Relaxed structures from a DFT study of an ordered monolayer of the phosphonic acid C2H7O3P (R-PO(OH)2 → RPO3H* + H*, R = ethyl, H* on a surface anion) on bare α-Al2O3(0001)

They can include metastable forms, forms that only their symmetry keeps from distorting, and reference structures, such as a clean host or a free molecule. Many lattices were held, and may come from another functional. Learned potentials proposed many of the starting structures, and made any amorphous part.

A free molecule (2 C, 7 H, 3 O and 1 P atoms), relaxed in rev-vdW-DF2:
13
pbc="F F F"
O 1.227 -0.815 -1.18
P 0.004 0.227 -1
O 0.389 1.637 -1.227
O -1.146 -0.314 -1.998
C -0.656 -0.24 0.608
C 0.305 0.096 1.753
H 1.986 -0.389 -1.622
H -1.25 0.279 -2.766
H -0.888 -1.316 0.572
H -1.612 0.298 0.715
H 1.253 -0.452 1.648
H 0.531 1.171 1.775
H -0.142 -0.181 2.719

A free molecule (2 C, 7 H, 3 O and 1 P atoms), relaxed in rev-vdW-DF2:
13
pbc="F F F"
O -0.647 -1.287 -1.193
P 0.331 -0.005 -1.068
O 1.448 -0.005 -2.037
O -0.654 1.27 -1.209
C 0.721 0.001 0.688
C -0.497 0.005 1.62
H -0.513 -1.745 -2.045
H -0.485 1.744 -2.045
H 1.354 0.888 0.851
H 1.354 -0.884 0.858
H -1.121 -0.885 1.458
H -0.17 0.008 2.67
H -1.12 0.895 1.453

A free molecule (2 C, 7 H, 3 O and 1 P atoms), relaxed in rev-vdW-DF2:
13
pbc="F F F"
O -1.602 -0.366 1.05
P 0.015 -0.368 0.991
O 0.556 -1.728 1.148
O 0.45 0.699 2.132
C 0.464 0.505 -0.524
C 0.023 -0.259 -1.777
H -1.984 0.491 1.316
H 0.754 0.243 2.941
H 1.559 0.626 -0.496
H 0.026 1.516 -0.488
H 0.339 0.278 -2.683
H -1.069 -0.373 -1.812
H 0.47 -1.263 -1.798

A free molecule (2 C, 7 H, 3 O and 1 P atoms), relaxed in rev-vdW-DF2:
13
pbc="F F F"
O 0.903 -0.963 1.334
P 0.061 0.387 1.012
O 0.824 1.642 1.115
O -1.167 0.341 2.06
C -0.651 0.01 -0.602
C 0.394 0.024 -1.721
H 1.709 -0.762 1.847
H -1.459 -0.561 2.288
H -1.159 -0.967 -0.537
H -1.43 0.77 -0.774
H -0.081 -0.174 -2.693
H 0.895 1.001 -1.773
H 1.162 -0.746 -1.556

A slab (8 Al, 2 C, 7 H, 15 O and 1 P atoms), relaxed in rev-vdW-DF2 with the first 5 atoms held:
33
Lattice="4.4914 -1.5559 0 -0.8983 4.6676 0 0 0 30" pbc="T T F"
Al 0.001 0 1
O 2.917 -0.966 1.137
O 1.299 1.069 1.137
O 3.871 1.453 1.137
Al 0.899 2.593 2.002
Al 2.696 0.518 2.3
O -0.219 1.621 3.292
O 2.299 2.11 3.307
O 0.618 4.041 3.297
Al 0.007 0.004 4.181
Al 0.901 2.581 4.642
O 3.096 -1.07 5.512
O 1.08 0.94 5.494
O -0.614 3.207 5.503
Al 2.682 0.537 6.391
Al 3.527 3.033 6.795
O 2.435 1.909 7.628
O 1.565 -0.354 7.686
O 4.209 -0.114 7.787
H 0.859 3.386 7.963
H 3.657 -0.169 8.607
Al 1.524 1.187 9.039
O 1.019 2.721 9.862
O 0.464 0.093 10.11
O 3.01 0.857 10.064
P -0.276 3.279 10.487
H 2.87 -0.961 12.309
C -0.124 3.139 12.277
H 0.003 2.064 12.483
H 1.76 0.362 12.697
H 3.408 1.891 12.724
C 1.039 3.953 12.837
H 1.178 3.76 13.913

A slab (8 Al, 2 C, 7 H, 15 O and 1 P atoms), relaxed in rev-vdW-DF2 with the first 5 atoms held:
33
Lattice="4.4914 -1.5559 0 -0.8983 4.6676 0 0 0 30" pbc="T T F"
Al 0.001 0 1
O 2.917 -0.966 1.137
O 1.299 1.069 1.137
O 3.871 1.453 1.137
Al 0.899 2.593 2.002
Al 2.696 0.517 2.301
O -0.215 1.623 3.292
O 2.297 2.108 3.307
O 0.616 4.043 3.296
Al 0.003 0.005 4.173
Al 0.905 2.586 4.648
O 3.102 -1.053 5.496
O 1.087 0.932 5.504
O -0.615 3.207 5.505
Al 2.678 0.543 6.427
Al 3.557 3.043 6.764
O 2.386 1.969 7.598
O 1.583 -0.519 7.699
O 4.161 -0.028 7.728
H 3.64 -0.293 8.545
H 1.583 0.105 8.503
Al 1.074 2.472 8.782
O 1.181 0.895 9.821
O 2.343 3.351 9.857
O -0.28 3.115 9.965
P -0.738 4.518 10.367
C 0.143 -0.018 12.162
H 2.294 0.214 12.348
H -0.137 1.024 12.388
H 2.925 2.448 12.533
H 0.823 3.225 12.6
C 1.484 -0.386 12.789
H 1.473 -0.218 13.878

A slab (24 Al, 4 C, 14 H, 42 O and 2 P atoms), relaxed in rev-vdW-DF2 with the first 15 atoms held:
86
Lattice="1.7966 12.4468 0 -4.4914 1.5559 0 0 0 30" pbc="T T F"
Al -4.49 1.556 1
Al -0.897 4.668 1
Al -1.796 9.335 1
O -1.574 0.59 1.137
O -3.192 2.625 1.137
O -0.621 3.009 1.137
O -2.472 5.258 1.137
O 0.401 5.737 1.137
O -1.519 7.677 1.137
O 1.121 8.369 1.137
O -0.498 10.404 1.137
O -2.417 12.344 1.137
Al -3.592 4.149 2.002
Al 0.001 7.261 2.002
Al -0.897 11.929 2.002
Al -1.797 2.075 2.3
Al -2.695 6.742 2.296
Al 0.901 9.855 2.306
O -0.223 1.619 3.3
O -2.196 3.665 3.277
O -3.884 5.598 3.281
O -1.116 6.3 3.287
O -3.087 8.348 3.299
O -0.271 8.726 3.312
O -2.006 10.957 3.314
O 0.499 11.44 3.311
O -1.182 13.372 3.306
Al -0.907 4.668 4.148
Al -1.79 9.341 4.198
Al -2.695 13.998 4.19
Al -3.613 4.141 4.635
Al 0.021 7.264 4.634
Al -0.901 11.942 4.662
O -1.366 0.474 5.513
O -3.357 2.516 5.476
O -0.642 3.238 5.509
O -2.307 5.143 5.453
O 0.235 5.612 5.451
O -1.5 7.921 5.476
O -3.158 9.833 5.537
O -2.437 12.539 5.534
O -0.694 10.315 5.585
Al -2.671 6.758 6.38
Al 0.88 9.843 6.418
Al -1.786 2.051 6.486
Al -0.948 4.674 6.708
Al -4.453 1.667 6.786
Al -1.734 9.276 6.851
O -1.309 6.219 7.488
O -2.954 1.126 7.589
O -0.372 1.639 7.665
O -2.131 3.59 7.72
O -3.862 5.773 7.663
O -2.94 8.222 7.666
O 0.621 11.367 7.737
O -0.18 8.832 7.757
O -2.056 10.889 7.877
Al -0.049 7.11 8.263
H -3.602 6.363 8.413
H -1.591 3.306 8.522
H 1.16 11.071 8.538
H -2.693 10.657 8.588
Al -0.839 12.258 8.658
Al -3.749 4.109 8.811
O -0.579 3.558 9.807
O -0.158 6.174 9.843
O -2.303 12.563 9.798
O -2.518 5.117 9.895
O -3.703 2.675 10.044
O 0.233 12.492 10.105
P -1.05 4.958 10.303
P 1.738 12.367 10.453
C -0.913 4.954 12.099
C -2.628 13.708 12.235
H 0.162 4.871 12.334
H 1.342 10.034 12.301
H -1.366 2.845 12.374
H -2.785 3.905 12.463
H -1.25 5.944 12.451
H -0.042 11.128 12.529
H -1.556 13.568 12.452
H -0.236 0.66 12.698
C -1.722 3.823 12.736
C 1.025 10.982 12.759
H -1.637 3.845 13.833
H 1.131 10.887 13.85

A slab (24 Al, 4 C, 14 H, 42 O and 2 P atoms), relaxed in rev-vdW-DF2 with the first 15 atoms held:
86
Lattice="1.7966 12.4468 0 -4.4914 1.5559 0 0 0 30" pbc="T T F"
Al -4.49 1.556 1
Al -0.897 4.668 1
Al -1.796 9.335 1
O -1.574 0.59 1.137
O -3.192 2.625 1.137
O -0.621 3.009 1.137
O -2.472 5.258 1.137
O 0.401 5.737 1.137
O -1.519 7.677 1.137
O 1.121 8.369 1.137
O -0.498 10.404 1.137
O -2.417 12.344 1.137
Al -3.592 4.149 2.002
Al 0.001 7.261 2.002
Al -0.897 11.929 2.002
Al -1.793 2.083 2.301
Al -2.694 6.738 2.304
Al 0.899 9.851 2.298
O -0.22 1.62 3.29
O -2.193 3.666 3.302
O -3.875 5.599 3.292
O -1.108 6.289 3.295
O -3.091 8.336 3.287
O -0.277 8.721 3.296
O -2.01 10.964 3.301
O 0.503 11.449 3.305
O -1.184 13.377 3.319
Al -0.013 0.02 4.176
Al -0.889 4.67 4.211
Al -1.799 9.32 4.165
Al -3.568 4.174 4.64
Al -0.001 7.228 4.642
Al -0.901 11.945 4.633
O -3.38 2.498 5.497
O -0.608 3.203 5.49
O -2.268 5.158 5.502
O 0.239 5.616 5.505
O -1.509 7.899 5.489
O -3.162 9.823 5.473
O -0.696 10.333 5.515
O -2.447 12.534 5.548
O 0.428 12.913 5.532
Al -1.785 2.106 6.415
Al 0.841 9.797 6.351
Al -2.694 6.742 6.565
Al -4.407 1.541 6.777
Al -0.89 4.678 6.828
Al -1.76 9.287 6.761
O -2.052 3.526 7.627
O -0.202 8.95 7.625
H -1.477 11.759 7.584
O -2.905 1.015 7.661
O -0.382 1.531 7.734
O -3.861 5.781 7.689
O -1.268 6.228 7.672
O -2.927 8.305 7.672
O -2.132 10.981 7.665
O 0.641 11.509 7.895
Al -0.01 7.281 8.24
Al -3.522 4.197 8.288
H 1.071 11.026 8.631
H -2.288 10.79 8.716
Al -1.612 0.784 8.894
O 0.005 7.516 10.029
O -3.605 3.853 10.051
O -2.378 10.555 10.099
O 1.403 12.532 10.092
O -2.371 1.627 10.296
P -3.657 2.409 10.622
H -0.925 10.008 10.67
P 0.824 8.554 10.815
O -0.07 9.805 11.175
H -2.533 8.547 12.143
C -3.774 2.514 12.411
C -3.2 9.389 12.393
H -0.178 1.564 12.631
H -0.517 6.644 12.672
H 1.53 11.48 12.702
H -2.896 3.077 12.767
H -1.184 12.963 12.8
H -2.592 10.137 12.929
C -2.066 13.571 13.056
C 0.103 7.358 13.234
H -0.53 8.205 13.537
H 0.459 6.857 14.147
H -2.12 13.656 14.152

A slab (24 Al, 4 C, 14 H, 42 O and 2 P atoms), relaxed in rev-vdW-DF2 with the first 15 atoms held:
86
Lattice="1.7966 12.4468 0 -4.4914 1.5559 0 0 0 30" pbc="T T F"
Al -4.49 1.556 1
Al -0.897 4.668 1
Al -1.796 9.335 1
O -1.574 0.59 1.137
O -3.192 2.625 1.137
O -0.621 3.009 1.137
O -2.472 5.258 1.137
O 0.401 5.737 1.137
O -1.519 7.677 1.137
O 1.121 8.369 1.137
O -0.498 10.404 1.137
O -2.417 12.344 1.137
Al -3.592 4.149 2.002
Al 0.001 7.261 2.002
Al -0.897 11.929 2.002
Al -1.794 2.069 2.308
Al -2.697 6.741 2.298
Al 0.9 9.862 2.297
O -0.207 1.623 3.312
O -2.198 3.672 3.297
O -3.871 5.607 3.309
O -1.124 6.292 3.307
O -3.096 8.329 3.295
O -0.297 8.701 3.294
O -2.017 10.958 3.28
O 0.508 11.451 3.297
O -1.169 13.384 3.293
Al -4.468 1.553 4.221
Al -0.905 4.653 4.165
Al -1.811 9.352 4.151
Al -0.027 7.275 4.629
Al -0.864 11.938 4.635
Al -3.603 4.127 4.669
O -1.358 0.482 5.515
O -3.346 2.51 5.541
O -0.647 3.231 5.501
O -2.28 5.159 5.527
O 0.189 5.667 5.514
O -3.201 9.805 5.471
O -0.664 10.257 5.451
O -2.384 12.575 5.462
O -1.547 7.881 5.562
Al -2.756 6.737 6.42
Al 0.959 9.904 6.375
Al -1.783 2.003 6.503
Al -0.883 4.675 6.736
Al -1.824 9.363 6.719
Al -4.457 1.585 6.901
O -2.192 10.89 7.521
O -3.855 5.823 7.597
O 0.634 11.313 7.627
O -0.331 1.616 7.714
O -2.104 3.587 7.71
O -0.255 8.869 7.701
O -2.937 1.069 7.753
O -1.3 6.292 7.771
O -3.021 8.285 7.776
Al -0.925 11.837 8.258
H 0.002 9.558 8.368
H -1.634 3.208 8.512
Al -3.738 4.339 8.545
H -1.884 5.955 8.51
H -2.442 8.039 8.562
Al -0.018 7.341 8.93
O -0.547 3.265 9.831
O -2.459 4.89 9.854
O -1.412 8.267 9.862
O -0.979 10.884 9.852
O 1.163 8.279 10.012
O -0.105 5.831 10.064
P -1.019 4.637 10.397
P -1.839 9.688 10.363
C -1.135 4.454 12.186
C -1.645 9.716 12.152
H 0.237 2.795 12.447
H -2.032 3.844 12.376
H -0.562 9.669 12.352
H -1.994 7.611 12.526
H -1.996 10.708 12.487
H -1.326 5.457 12.6
H -3.491 5.95 12.587
H -3.468 8.599 12.583
C 0.097 3.818 12.822
C -2.399 8.582 12.846
H -0.01 3.777 13.917
H -2.305 8.655 13.94

A slab (24 Al, 4 C, 14 H, 42 O and 2 P atoms), relaxed in rev-vdW-DF2 with the first 15 atoms held:
86
Lattice="1.7966 12.4468 0 -4.4914 1.5559 0 0 0 30" pbc="T T F"
Al -4.49 1.556 1
Al -0.897 4.668 1
Al -1.796 9.335 1
O -1.574 0.59 1.137
O -3.192 2.625 1.137
O -0.621 3.009 1.137
O -2.472 5.258 1.137
O 0.401 5.737 1.137
O -1.519 7.677 1.137
O 1.121 8.369 1.137
O -0.498 10.404 1.137
O -2.417 12.344 1.137
Al -3.592 4.149 2.002
Al 0.001 7.261 2.002
Al -0.897 11.929 2.002
Al -1.797 2.08 2.296
Al -2.693 6.738 2.315
Al 0.899 9.852 2.295
O -0.22 1.635 3.284
O -2.186 3.675 3.302
O -3.873 5.602 3.306
O -1.107 6.288 3.319
O -3.092 8.336 3.32
O -0.273 8.716 3.319
O -2.015 10.945 3.287
O 0.493 11.439 3.282
O -1.194 13.379 3.271
Al -0.013 0.014 4.148
Al -0.889 4.661 4.212
Al -1.795 9.333 4.203
Al -3.586 4.146 4.647
Al -0.91 11.945 4.6
Al 0.012 7.243 4.663
O -3.36 2.487 5.447
O -2.441 12.514 5.45
O 0.407 12.91 5.441
O -0.604 3.232 5.541
O -2.296 5.159 5.529
O -1.503 7.909 5.513
O -3.163 9.843 5.55
O -0.754 10.333 5.524
O 0.24 5.601 5.554
Al 0.802 9.888 6.326
Al -1.795 2.053 6.473
Al -2.636 6.769 6.485
Al -2.661 13.947 6.701
Al -0.945 4.643 6.83
Al -1.773 9.326 6.879
O -2.967 1.096 7.599
O -0.428 1.446 7.558
O -0.164 8.895 7.63
O 0.752 11.246 7.61
O -2.063 3.529 7.69
O -1.275 6.195 7.671
O -2.938 8.217 7.688
O -3.89 5.664 7.883
O -1.915 10.868 8.112
Al -0.013 7.263 8.243
Al -3.642 3.877 8.301
Al -0.56 12.109 8.32
H -2.784 11.089 8.517
H -3.751 6.157 8.762
O -4.041 3.355 10.004
O -0.062 7.271 10.041
O 0.015 12.758 9.972
O -3.561 6.484 10.369
H -1.414 13.351 10.576
P -0.458 0.761 10.669
H -2.203 5.933 10.897
P 0.062 6.033 10.958
O -2.344 13.436 10.952
O -1.376 5.473 11.3
H -1.578 2.31 12.052
C -0.937 1.435 12.265
H -2.712 8.531 12.282
C 0.77 6.596 12.521
H -0.009 1.839 12.706
H -0.741 12.471 12.761
H 0.172 7.462 12.854
C 0.182 12.875 13.201
H -3.044 6.216 13.269
H 0.851 12.03 13.422
C -3.668 7.061 13.596
H -0.185 5.122 13.816
H -1.879 0.914 14.151
H -3.242 7.457 14.53

A slab (16 Al, 2 C, 7 H, 27 O and 1 P atoms), relaxed in rev-vdW-DF2 with the first 10 atoms held:
53
Lattice="2.6948 7.7793 0 -4.4914 1.5559 0 0 0 30" pbc="T T F"
Al -4.49 1.556 1
Al -0.897 4.668 1
O -1.574 0.59 1.137
O -3.192 2.625 1.137
O -0.621 3.009 1.137
O -2.472 5.258 1.137
O 0.401 5.737 1.137
O -1.519 7.677 1.137
Al -3.592 4.149 2.002
Al 0.001 7.261 2.002
Al -1.796 2.076 2.298
Al -2.692 6.742 2.302
O -0.217 1.622 3.293
O -2.191 3.666 3.291
O 0.616 4.05 3.294
O -1.109 6.295 3.303
O 1.401 6.782 3.3
O -0.281 8.713 3.312
Al -0.008 0.005 4.182
Al -0.895 4.667 4.189
Al -3.586 4.147 4.621
Al 0.009 7.273 4.654
O -1.36 0.479 5.527
O -3.372 2.514 5.493
O -0.599 3.223 5.492
O -2.269 5.144 5.463
O 0.227 5.648 5.523
O -1.54 7.886 5.525
Al -1.787 2.113 6.43
Al -2.711 6.677 6.399
Al -4.398 1.536 6.778
Al -0.871 4.685 6.827
O -2.035 3.583 7.624
O -1.334 6.278 7.644
H -0.587 6.919 7.622
O -2.885 1.096 7.657
O -0.382 1.544 7.729
O 0.667 4.256 7.661
O 1.533 6.848 7.887
Al -3.53 4.202 8.275
H 1.967 6.262 8.547
Al -1.618 0.758 8.883
O -3.596 3.861 10.032
O 2.302 7.872 10.103
O -2.37 1.624 10.288
P -3.648 2.417 10.613
C -3.741 2.575 12.399
H -0.163 1.6 12.612
H -2.88 3.188 12.716
H -1.929 8.396 12.786
H -0.153 8.422 12.88
C -1.064 8.996 13.108
H -3.819 1.348 14.198
